Relaxed structures from a DFT study of these cases:
- an N vacancy with added 2 H near the interface of SiO2 on GaN(1-100)
- an N vacancy near the interface of SiO2 on GaN(1-100)

They can include metastable forms and reference structures, such as a clean host or a free molecule. Learned potentials proposed many of the starting structures, and made any amorphous part.

A periodic cell (Ga80H4N79O70Si35, charge +2, net moment 1 μB), relaxed in r2SCAN:
268
Lattice="12.7344 0 0 0 10.3688 0 -0.7418 0.9081 25.2844" pbc="T T T"
N 10.867 4.706 0.477
Ga 10.882 2.73 0.616
N 4.561 4.835 0.609
Ga 10.916 7.937 0.644
Ga 1.379 8.04 0.618
N 10.831 9.893 0.639
N 1.444 10.025 0.587
Ga 1.383 2.792 0.657
N 7.7 4.623 0.714
N 1.372 4.747 0.656
Ga 7.725 8.012 0.687
Ga 4.577 2.878 0.78
Ga 4.532 8.054 0.773
N 4.603 10.01 0.809
Ga 7.714 2.701 0.937
N 7.68 9.975 0.897
Ga 12.504 0.24 1.485
Ga 12.473 5.429 1.484
N 12.498 2.189 1.567
Ga 6.144 5.431 1.648
Ga 9.314 5.373 1.578
Ga 2.952 5.479 1.571
N 9.329 7.318 1.627
N 12.529 7.381 1.585
Ga 9.323 0.213 1.718
Ga 2.969 0.284 1.674
N 2.961 2.235 1.66
N 9.38 2.158 1.732
N 2.912 7.419 1.663
N 6.139 7.372 1.667
Ga 6.128 0.268 1.82
N 6.092 2.207 1.819
Ga 12.494 2.833 3.404
N 2.952 4.819 3.416
N 9.325 4.783 3.435
N 12.487 4.795 3.353
Ga 12.51 8.022 3.415
N 12.505 9.983 3.366
Ga 9.348 2.831 3.52
Ga 2.946 2.864 3.478
N 6.131 4.81 3.486
Ga 2.926 8.036 3.485
Ga 6.138 8.012 3.501
Ga 9.33 7.986 3.458
N 9.329 9.941 3.524
N 2.946 9.992 3.486
Ga 6.126 2.861 3.589
N 6.128 9.959 3.599
Ga 1.337 5.445 4.319
Ga 10.927 5.436 4.337
Ga 7.746 0.244 4.439
Ga 10.942 0.241 4.366
Ga 1.333 0.265 4.35
Ga 4.519 0.263 4.437
N 1.34 2.219 4.367
N 4.514 2.216 4.443
N 7.749 2.201 4.443
N 10.943 2.196 4.405
Ga 7.741 5.439 4.379
Ga 4.524 5.457 4.377
N 1.337 7.395 4.398
N 4.524 7.401 4.41
N 7.739 7.382 4.412
N 10.936 7.385 4.384
Ga 1.343 2.859 6.195
Ga 4.529 2.865 6.249
Ga 10.92 2.854 6.22
N 1.346 4.814 6.177
N 4.537 4.817 6.221
N 7.735 4.809 6.226
N 10.915 4.81 6.194
Ga 1.348 8.045 6.223
Ga 4.529 8.044 6.239
Ga 7.733 8.038 6.238
Ga 10.929 8.037 6.215
N 1.343 9.998 6.201
N 10.924 9.989 6.218
Ga 7.739 2.855 6.254
N 4.524 9.992 6.262
N 7.734 9.987 6.272
Ga 2.924 0.273 7.134
Ga 6.125 0.267 7.143
Ga 9.338 0.269 7.139
Ga 12.504 0.268 7.133
N 2.929 2.225 7.133
N 12.499 2.221 7.144
Ga 2.933 5.461 7.105
Ga 6.135 5.458 7.118
Ga 9.331 5.454 7.119
Ga 12.502 5.459 7.109
N 6.136 2.223 7.158
N 9.332 2.224 7.174
N 2.934 7.412 7.169
N 6.128 7.407 7.165
N 9.338 7.405 7.151
N 12.509 7.409 7.188
Ga 2.939 2.872 8.943
N 2.941 4.828 8.947
Ga -0.242 2.872 8.955
Ga 6.135 2.874 8.972
Ga 9.316 2.871 8.996
N -0.236 4.832 8.966
N 6.137 4.829 8.972
N 9.326 4.826 8.98
Ga -0.209 8.062 9.023
Ga 2.938 8.07 8.998
Ga 6.116 8.06 8.988
Ga 9.341 8.07 8.964
N -0.235 10.007 8.98
N 2.928 10.013 8.973
N 6.117 10.006 8.982
N 9.324 10.02 8.991
N 1.347 2.22 9.849
Ga 4.531 5.482 9.848
N 4.541 2.229 9.866
N 10.908 2.248 9.925
Ga 1.363 5.503 9.852
Ga 7.724 5.459 9.858
Ga 10.92 5.48 9.861
N 7.748 7.409 9.882
N 10.91 7.425 9.949
Ga 1.348 10.629 9.91
Ga 4.515 10.64 9.884
Ga 7.706 10.67 9.857
Ga 10.926 10.658 9.891
N 7.713 2.258 9.95
N 1.389 7.445 10.013
N 4.518 7.432 9.957
Ga 1.36 2.914 11.614
Ga 7.719 8.113 11.649
Ga 4.524 2.888 11.656
Ga 10.917 2.889 11.74
N 4.544 4.847 11.664
N 1.364 4.879 11.667
N 1.349 9.99 11.748
N 4.487 10.018 11.716
N 7.684 10.039 11.682
N 10.927 10.022 11.737
Ga 7.679 2.87 11.797
N 7.742 4.834 11.767
N 10.89 4.86 11.758
Ga 4.514 8.085 11.796
Ga 10.954 8.107 11.76
Ga 1.412 8.077 11.902
N 2.924 2.287 12.532
Ga 9.314 5.6 12.463
N 9.313 2.217 12.631
N -0.199 2.274 12.606
Ga -0.197 5.422 12.637
Ga 6.096 5.438 12.64
Ga 2.959 5.468 12.609
O -0.229 7.324 12.571
N 6.188 7.39 12.585
Ga 9.299 10.649 12.566
N 6.072 2.2 12.746
Ga 6.077 10.603 12.661
Ga 2.918 10.672 12.716
N 9.342 7.496 12.767
Ga -0.215 10.613 12.782
N 3.005 7.423 13.062
H 9.348 2.453 13.623
O 2.911 4.541 14.139
Si 0.001 2.899 14.225
Si 2.879 2.952 14.161
O -0.207 4.495 14.213
O 6.073 4.479 14.192
Si 6.205 8.006 14.227
O 5.973 9.585 14.185
O 9.095 9.878 14.19
H 2.839 10.352 14.199
Si 5.753 2.918 14.346
Si 9.038 8.304 14.34
O 1.465 2.444 14.784
O 4.263 2.454 14.835
O 5.054 7.072 14.885
Si 3.48 7.512 14.851
O 7.652 7.65 14.88
O 11.582 2.124 15.093
O 10.099 5.32 15.243
O 6.67 2.269 15.488
O 10.146 7.955 15.47
O 3.608 8.932 15.668
O 2.625 6.532 15.83
Si 10.731 6.615 16.03
O -0.481 6.806 16.373
O 8.117 4.083 16.597
Si 9.614 4.523 16.61
Si 11.494 2.112 16.701
Si 7.316 2.673 16.891
O 8.269 1.418 17.145
O 10.627 3.437 17.108
O 0.219 2.334 17.298
Si 3.899 9.114 17.27
O 10.767 0.837 17.36
O 9.978 5.956 17.498
Si 2.783 6.361 17.459
O 0.47 9.015 17.553
O 2.805 10.232 17.711
Si 0.093 7.465 17.77
O 3.683 7.627 17.909
O 3.416 4.985 18.017
O 5.302 9.573 17.963
O 1.308 6.489 18.137
Si 9.367 0.928 18.198
O 6.446 3.047 18.169
Si 1.474 9.854 18.538
O 11.589 7.412 18.824
O 8.993 9.863 18.774
Si 0.533 2.315 18.892
O 1.716 3.322 19.141
Si 10.255 6.58 19.118
O 0.855 0.779 19.247
O 9.455 2.077 19.338
Si 3.15 3.991 19.291
O 4.236 2.811 19.376
O 8.918 7.39 19.387
Si 5.805 2.535 19.57
Si 5.607 9.828 19.567
O 6.119 0.976 19.739
O 11.981 2.825 19.709
O 1.857 8.788 19.663
Si 8.494 8.866 19.943
O 6.881 8.927 20.073
O 10.518 5.436 20.181
Si 10.662 2.235 20.424
O 4.253 9.656 20.456
O 3.138 4.753 20.7
O 6.423 3.271 20.869
Si 2.948 8.747 20.853
O 11.002 11.112 20.877
O 3.539 7.28 20.962
O 5.553 5.703 21.19
O 8.231 5.114 21.274
O 9.372 9.105 21.285
Si 9.804 4.846 21.543
Si 3.963 5.858 21.514
O 10.167 3.272 21.553
Si 6.715 4.665 21.634
O 12.03 8.871 21.841
Si 10.725 9.845 21.841
O 2.047 9.109 22.124
Si 0.582 9.231 22.814
O 10.386 5.568 22.879
O 3.529 5.744 23.078
O 0.311 10.822 23.1
O 6.652 4.651 23.245
O 10.533 10.469 23.302
O 2.615 0.884 23.822
O 8.199 11.033 23.809
O 8.275 6.567 23.921
O 5.415 11.068 23.872
O 5.629 6.839 24.118
Si 1.077 1.268 24.244
Si 9.869 6.425 24.177
O 0.568 8.382 24.177
Si 9.721 1.052 24.289
O 0.749 2.83 24.34
Si 6.888 5.866 24.28
Si 4.036 6.612 24.345
O 10.048 2.621 24.372
O 10.427 7.903 24.361
Si 6.847 1.156 24.539
Si 4.015 1.3 24.484
O 4.063 2.896 24.521
O 3.455 8.087 24.488
H 7.066 8.716 24.465
O 6.956 2.726 24.669
H 0.652 6.012 24.98

A periodic cell (Ga80H4N79O70Si35, net moment 1 μB), relaxed in r2SCAN:
268
Lattice="12.7344 0 0 0 10.3688 0 -0.7418 0.9081 25.2844" pbc="T T T"
N 10.855 4.718 0.512
Ga 10.876 2.743 0.627
N 4.55 4.843 0.601
Ga 1.369 8.051 0.605
N 10.825 9.904 0.649
N 1.438 10.038 0.584
Ga 1.376 2.803 0.662
N 7.687 4.63 0.718
N 1.361 4.758 0.661
Ga 10.909 7.949 0.652
Ga 7.719 8.023 0.683
Ga 4.569 2.889 0.782
Ga 4.523 8.058 0.761
N 4.597 10.017 0.804
Ga 7.707 2.713 0.945
N 7.674 9.987 0.897
Ga 12.499 0.251 1.49
Ga 12.464 5.442 1.5
N 12.494 2.2 1.573
Ga 6.133 5.441 1.646
Ga 9.299 5.385 1.591
Ga 2.945 5.489 1.572
N 9.317 7.331 1.628
N 12.527 7.394 1.587
Ga 9.318 0.225 1.723
Ga 2.963 0.294 1.671
N 2.956 2.245 1.663
N 9.372 2.168 1.738
N 2.904 7.431 1.653
N 6.131 7.382 1.657
Ga 6.121 0.277 1.818
N 6.083 2.217 1.821
Ga 12.492 2.844 3.413
N 2.949 4.83 3.416
N 9.319 4.795 3.445
N 12.486 4.806 3.364
Ga 12.51 8.033 3.418
N 12.506 9.995 3.366
Ga 9.345 2.843 3.529
Ga 2.944 2.875 3.484
N 6.125 4.821 3.486
Ga 2.924 8.045 3.479
Ga 6.135 8.021 3.494
Ga 9.326 7.997 3.462
N 2.945 10.003 3.479
N 9.328 9.952 3.524
Ga 6.122 2.873 3.595
N 6.126 9.969 3.592
Ga 1.337 5.455 4.335
Ga 1.334 0.276 4.355
Ga 4.518 0.275 4.436
Ga 7.743 0.254 4.44
Ga 10.941 0.251 4.371
N 1.339 2.231 4.37
N 4.511 2.228 4.445
N 7.745 2.212 4.443
N 10.941 2.207 4.407
Ga 7.735 5.449 4.392
Ga 10.925 5.446 4.352
Ga 4.52 5.466 4.389
N 1.338 7.406 4.391
N 4.523 7.41 4.396
N 7.733 7.392 4.402
N 10.934 7.395 4.377
Ga 1.344 2.87 6.208
Ga 10.922 2.864 6.232
N 1.347 4.824 6.184
N 4.534 4.827 6.23
N 7.734 4.817 6.231
N 10.917 4.819 6.201
Ga 7.732 8.045 6.235
Ga 10.932 8.044 6.217
Ga 1.354 8.053 6.224
Ga 4.535 8.052 6.231
N 1.349 10.008 6.194
N 4.53 10.001 6.25
N 10.929 9.997 6.211
Ga 4.53 2.876 6.261
Ga 7.742 2.865 6.263
N 7.736 9.995 6.261
Ga 2.933 0.285 7.133
Ga 6.13 0.275 7.144
Ga 9.34 0.276 7.14
Ga 12.509 0.274 7.139
N 2.931 2.237 7.137
N 12.502 2.229 7.145
Ga 2.928 5.467 7.138
Ga 6.135 5.464 7.14
Ga 9.334 5.459 7.141
Ga 12.504 5.468 7.136
N 2.947 7.418 7.146
N 9.334 7.409 7.127
N 6.139 2.231 7.155
N 9.334 2.232 7.173
N 6.128 7.414 7.152
N 12.515 7.418 7.17
Ga -0.239 2.885 8.97
Ga 2.94 2.885 8.963
Ga 6.144 2.878 8.983
Ga 9.326 2.879 9.012
N -0.233 4.838 8.977
N 2.926 4.837 8.977
N 6.139 4.832 8.984
N 9.331 4.829 8.989
Ga -0.196 8.059 9.022
Ga 2.963 8.073 8.981
Ga 6.124 8.06 8.989
Ga 9.342 8.065 8.95
N -0.222 10.012 8.971
N 2.947 10.021 8.953
N 6.131 10.008 8.966
N 9.329 10.019 8.971
N 1.351 2.246 9.856
N 4.55 2.229 9.858
N 7.722 2.258 9.947
N 10.915 2.252 9.926
Ga 1.336 5.502 9.941
Ga 4.526 5.483 9.876
Ga 7.734 5.456 9.892
Ga 10.932 5.468 9.92
N 1.428 7.442 9.947
N 4.533 7.432 9.95
N 7.746 7.405 9.856
N 10.908 7.417 9.887
Ga 4.532 10.639 9.883
Ga 1.367 10.655 9.897
Ga 7.719 10.668 9.86
Ga 10.931 10.667 9.884
Ga 1.331 2.952 11.647
Ga 7.74 8.096 11.638
Ga 4.534 2.888 11.658
N 4.528 4.845 11.685
Ga 10.949 8.107 11.699
N 1.412 9.996 11.695
N 4.522 10 11.696
N 7.7 10.03 11.666
N 10.912 10.019 11.698
Ga 7.697 2.866 11.808
Ga 10.95 2.883 11.774
N 7.748 4.824 11.787
N 10.902 4.832 11.784
N 1.265 4.916 11.773
Ga 1.473 8.092 11.826
Ga 4.543 8.065 11.811
O -0.169 7.461 12.331
N 2.932 2.279 12.498
Ga 9.342 5.566 12.544
N -0.182 2.153 12.577
N 9.325 2.205 12.64
N 6.215 7.371 12.586
Ga 9.313 10.638 12.578
N 6.084 2.18 12.728
Ga 2.91 5.435 12.655
Ga 6.097 5.419 12.662
N 9.327 7.49 12.666
Ga -0.193 10.516 12.726
Ga 6.104 10.584 12.656
Ga 2.946 10.669 12.682
Ga -0.34 5.542 12.977
N 3.047 7.405 13.054
H 9.349 2.451 13.632
Si 0.044 2.637 14.239
Si 2.887 2.874 14.153
O 6.044 4.436 14.197
O 2.886 4.464 14.169
Si 6.282 7.991 14.236
O 6.014 9.565 14.177
O 9.1 9.847 14.182
H 2.912 10.298 14.15
Si 5.762 2.867 14.344
O -0.159 4.198 14.318
Si 9.15 8.261 14.295
O 1.537 2.211 14.758
O 4.276 2.38 14.81
Si 3.525 7.502 14.836
O 5.107 7.075 14.895
O 7.744 7.635 14.859
Si 11.299 6.443 14.959
O 11.668 1.789 15.084
O 10.027 5.324 15.134
O 10.445 7.847 15.127
O 6.65 2.175 15.478
O 3.627 8.918 15.658
O 2.64 6.519 15.785
O 12.229 6.543 16.279
O 8.152 4.015 16.374
Si 9.619 4.616 16.552
Si 11.486 2.078 16.662
Si 7.389 2.665 16.815
O 10.607 3.4 16.869
O 8.304 1.386 17.117
O 0.204 2.387 17.278
Si 3.844 9.081 17.27
O 10.807 0.836 17.443
Si 2.701 6.337 17.422
O 0.4 8.876 17.462
Si -0.06 7.317 17.619
O 2.708 10.163 17.682
O 9.676 5.644 17.771
O 3.621 7.589 17.899
O 3.327 4.949 17.975
O 5.237 9.56 17.968
O 6.55 3.054 18.13
O 1.228 6.442 18.08
Si 9.378 0.94 18.209
Si 1.354 9.739 18.463
O 11.465 7.333 18.684
O 8.97 9.901 18.828
Si 0.51 2.252 18.858
Si 10.142 6.491 19.055
O 0.708 11.043 19.143
O 1.782 3.133 19.188
O 9.448 2.12 19.328
Si 3.132 3.969 19.266
O 4.321 2.9 19.355
O 8.876 7.402 19.448
Si 5.878 2.567 19.516
O 1.797 8.743 19.64
Si 5.573 9.845 19.557
O 6.093 0.992 19.707
O 12.003 2.816 19.719
Si 8.466 8.869 19.959
O 6.841 8.953 20.087
O 10.563 5.568 20.309
Si 10.652 2.273 20.412
O 4.202 9.681 20.435
O 3.086 4.781 20.659
O 6.498 3.274 20.842
Si 2.903 8.753 20.809
O 10.957 0.783 20.908
O 3.542 7.306 20.981
O 5.529 5.67 21.172
O 8.239 5.157 21.325
O 9.312 9.147 21.329
O 10.168 3.307 21.55
Si 3.939 5.857 21.482
Si 6.727 4.67 21.62
Si 9.823 4.889 21.566
O 11.995 8.9 21.838
Si 10.682 9.868 21.84
O 2.013 9.127 22.093
Si 0.555 9.254 22.789
O 10.384 5.53 22.963
O 3.526 5.74 23.061
O 0.303 10.848 23.093
O 6.63 4.662 23.24
O 10.534 10.467 23.327
O 2.61 0.894 23.82
O 8.197 11.053 23.816
O 5.413 11.082 23.873
O 8.265 6.582 23.951
O 5.62 6.849 24.122
Si 1.071 1.281 24.239
Si 9.86 6.427 24.207
O 0.555 8.41 24.162
Si 9.721 1.062 24.296
O 0.755 2.845 24.346
Si 6.877 5.869 24.276
Si 4.025 6.613 24.326
O 10.048 2.63 24.388
O 10.422 7.904 24.383
Si 6.844 1.172 24.54
Si 4.01 1.309 24.481
O 4.056 2.905 24.524
O 3.442 8.088 24.478
H 7.058 8.737 24.459
O 6.947 2.741 24.674
H 0.635 6.021 24.984

A periodic cell (Ga80H4N79O70Si35, charge -1), relaxed in r2SCAN:
268
Lattice="12.7344 0 0 0 10.3688 0 -0.7418 0.9081 25.2844" pbc="T T T"
N 10.888 4.712 0.4
Ga 10.898 2.737 0.582
N 4.567 4.853 0.631
Ga 10.923 7.943 0.64
Ga 1.384 8.05 0.609
N 10.845 9.897 0.629
N 1.46 10.042 0.591
Ga 1.396 2.804 0.679
N 7.706 4.615 0.686
N 1.39 4.756 0.66
Ga 7.726 8.025 0.669
Ga 4.587 2.895 0.8
Ga 4.542 8.076 0.799
N 4.616 10.028 0.813
Ga 7.725 2.705 0.938
N 7.689 9.996 0.884
Ga 12.513 0.244 1.488
Ga 9.329 5.369 1.535
Ga 12.474 5.429 1.464
N 12.503 2.194 1.56
Ga 2.959 5.488 1.595
N 9.326 7.317 1.598
N 12.537 7.381 1.574
Ga 9.338 0.218 1.709
Ga 2.98 0.291 1.687
N 2.974 2.241 1.673
N 9.399 2.162 1.711
Ga 6.165 5.434 1.652
N 2.914 7.429 1.662
N 6.152 7.378 1.664
Ga 6.141 0.275 1.827
N 6.105 2.214 1.824
N 12.492 4.786 3.335
Ga 12.499 2.825 3.408
N 2.96 4.811 3.425
N 9.331 4.776 3.402
Ga 9.325 7.972 3.44
Ga 12.517 8.008 3.411
N 12.516 9.973 3.357
Ga 9.358 2.825 3.512
Ga 2.956 2.856 3.499
N 6.138 4.802 3.484
Ga 2.932 8.027 3.493
Ga 6.138 8.003 3.505
N 9.332 9.931 3.505
N 2.955 9.984 3.486
Ga 6.135 2.855 3.603
N 6.13 9.951 3.593
Ga 1.34 5.427 4.335
Ga 10.929 5.418 4.334
N 10.932 7.366 4.341
Ga 1.341 0.248 4.363
Ga 7.75 0.23 4.442
Ga 10.945 0.224 4.362
N 1.345 2.204 4.365
N 4.524 2.202 4.45
N 7.761 2.188 4.434
N 10.948 2.18 4.393
Ga 4.533 5.442 4.402
Ga 7.752 5.422 4.387
N 1.346 7.377 4.384
N 4.527 7.387 4.408
N 7.736 7.365 4.386
Ga 4.525 0.247 4.457
Ga 1.351 2.826 6.214
Ga 10.922 2.825 6.226
N 1.354 4.781 6.177
N 4.542 4.787 6.23
N 7.738 4.779 6.22
N 10.915 4.778 6.178
Ga 1.363 8.009 6.226
Ga 7.71 8.007 6.226
Ga 10.913 8.003 6.183
N 1.355 9.965 6.194
N 10.924 9.958 6.192
Ga 4.535 2.834 6.276
Ga 7.745 2.828 6.268
Ga 4.525 8.01 6.261
N 4.525 9.961 6.265
N 7.726 9.959 6.254
N 2.933 2.179 7.14
N 12.503 2.182 7.134
Ga 2.936 5.422 7.146
Ga 9.336 5.416 7.146
Ga 12.501 5.412 7.128
N 9.313 7.364 7.074
N 12.502 7.359 7.095
Ga 9.335 10.604 7.133
Ga 12.506 10.597 7.132
N 6.144 2.186 7.16
N 9.339 2.19 7.164
Ga 6.143 5.419 7.159
N 2.939 7.374 7.183
N 6.12 7.37 7.162
Ga 2.929 10.592 7.171
Ga 6.126 10.597 7.17
Ga -0.254 7.984 8.928
Ga 9.29 8.015 8.901
N -0.239 9.945 8.945
N 9.316 9.973 8.949
Ga -0.239 2.825 8.97
Ga 2.947 2.808 8.976
Ga 6.144 2.825 9.001
Ga 9.323 2.831 9.015
N -0.234 4.77 8.963
N 2.948 4.763 8.967
N 6.151 4.778 8.991
N 9.335 4.772 8.985
Ga 6.097 7.998 9.024
N 2.932 9.948 8.995
N 6.117 9.95 8.986
Ga 2.939 8 9.067
N 10.85 7.337 9.738
N 7.729 7.352 9.84
N 1.347 2.155 9.853
N 4.55 2.151 9.868
N 7.726 2.2 9.945
N 10.918 2.216 9.923
Ga 1.355 5.398 9.912
Ga 4.537 5.415 9.908
Ga 7.754 5.401 9.931
Ga 10.926 5.408 9.938
N 1.331 7.332 9.904
Ga 1.332 10.558 9.933
Ga 4.525 10.557 9.939
Ga 7.719 10.611 9.873
Ga 10.92 10.628 9.871
N 4.524 7.365 10.017
Ga 11.023 8.058 11.547
Ga 7.817 8.019 11.636
Ga 1.375 2.798 11.659
Ga 4.535 2.811 11.676
N 1.404 4.789 11.734
N 4.57 4.761 11.7
Ga 0.725 8.006 11.662
N 1.33 9.858 11.723
N 7.713 9.967 11.67
N 10.871 10.023 11.659
Ga 7.711 2.836 11.807
Ga 10.972 2.807 11.793
N 7.811 4.774 11.791
N 10.989 4.797 11.82
N 4.53 9.908 11.758
Ga 4.593 7.967 11.939
N 2.948 2.126 12.52
N 9.432 7.42 12.548
N -0.167 2.027 12.628
N 9.33 2.17 12.648
Ga 9.307 10.603 12.571
N 6.097 2.119 12.717
Ga 6.162 5.373 12.662
N 6.347 7.314 12.661
Ga 2.899 10.47 12.709
Ga 6.13 10.516 12.676
Ga 3.017 5.441 12.757
Ga 9.398 5.447 12.775
Ga -0.274 10.3 12.822
Ga -0.116 5.247 12.857
N 3.435 7.24 13.294
O 0.409 6.974 13.469
H 9.344 2.458 13.628
Si 2.891 2.768 14.157
O 2.811 4.351 14.175
O 5.972 4.393 14.19
Si 9.423 8.158 14.159
O 6.26 9.533 14.211
O 9.397 9.758 14.163
H 2.78 10.162 14.194
Si 0.052 2.599 14.254
Si 5.761 2.816 14.316
O -0.23 4.171 14.319
Si 6.552 7.957 14.304
Si -0.353 8.134 14.436
O 9.472 5.023 14.564
O 1.529 2.158 14.797
O 4.29 2.298 14.814
O 10.837 7.665 14.771
O 8.054 7.61 14.855
Si 3.879 7.422 14.968
O 11.718 1.733 15.121
O 5.486 7.113 15.171
O 6.705 2.159 15.42
O 3.841 8.908 15.725
O 3.031 6.437 15.945
O 0.313 7.895 15.881
Si 9.405 4.694 16.134
O 10.426 3.498 16.529
O 7.948 4.137 16.546
Si 11.412 2.254 16.617
Si 7.292 2.704 16.813
O 8.278 1.485 17.136
O 9.705 5.853 17.228
O 0.074 2.707 17.288
Si 3.951 9.222 17.312
O 10.811 1.044 17.496
Si 0.131 7.82 17.486
Si 2.842 6.519 17.552
O 2.795 10.331 17.613
O 0.299 9.379 17.886
O 6.291 2.922 18.049
O 1.289 6.776 17.958
O 3.688 7.803 18.062
O 5.301 9.734 18.081
Si 9.367 1.093 18.217
O 11.493 7.362 18.187
O 3.459 5.218 18.283
Si 10.152 6.562 18.602
Si 1.519 10.14 18.59
Si 0.468 2.618 18.848
O 9.037 10.033 18.806
O 1.59 3.695 19.143
O 8.942 7.512 19.107
O 1.032 1.16 19.213
O 4.107 2.817 19.323
O 9.383 2.25 19.355
Si 3.11 4.083 19.38
Si 5.701 2.587 19.503
O 11.927 2.982 19.748
Si 5.662 9.888 19.675
Si 8.582 8.898 19.835
O 1.949 9.142 19.751
O 6.03 1.073 19.933
O 10.459 5.632 19.925
O 6.978 9.014 20.084
Si 10.59 2.412 20.427
O 6.328 3.512 20.687
O 4.403 9.534 20.654
O 10.919 0.926 20.945
O 3.222 4.623 20.891
O 3.265 7.212 20.899
Si 2.978 8.786 20.905
O 8.173 5.359 21.136
O 5.5 5.926 21.249
O 9.472 9.082 21.196
Si 9.774 5.106 21.307
O 10.089 3.521 21.485
Si 6.686 4.846 21.519
Si 3.898 5.908 21.549
O 12.092 8.993 21.766
Si 10.745 9.918 21.778
O 2.102 9.121 22.215
O 10.353 5.788 22.694
Si 0.602 9.283 22.803
O 6.697 4.691 23.142
O 3.479 5.82 23.121
O 0.325 10.872 23.111
O 10.534 10.435 23.29
O 2.63 0.921 23.831
O 8.211 11.057 23.806
O 8.264 6.61 23.93
O 5.426 11.098 23.871
Si 9.871 6.479 24.09
O 5.63 6.83 24.131
Si 6.894 5.856 24.241
O 0.53 8.421 24.163
Si 9.747 1.043 24.27
Si 1.094 1.301 24.256
O 10.094 2.608 24.349
O 0.775 2.863 24.355
Si 4.038 6.644 24.378
O 10.426 7.943 24.352
H 7.03 8.751 24.443
Si 6.861 1.187 24.53
Si 4.031 1.326 24.492
O 4.08 2.921 24.537
O 3.481 8.127 24.512
O 6.96 2.76 24.65
H 0.681 6.007 24.98
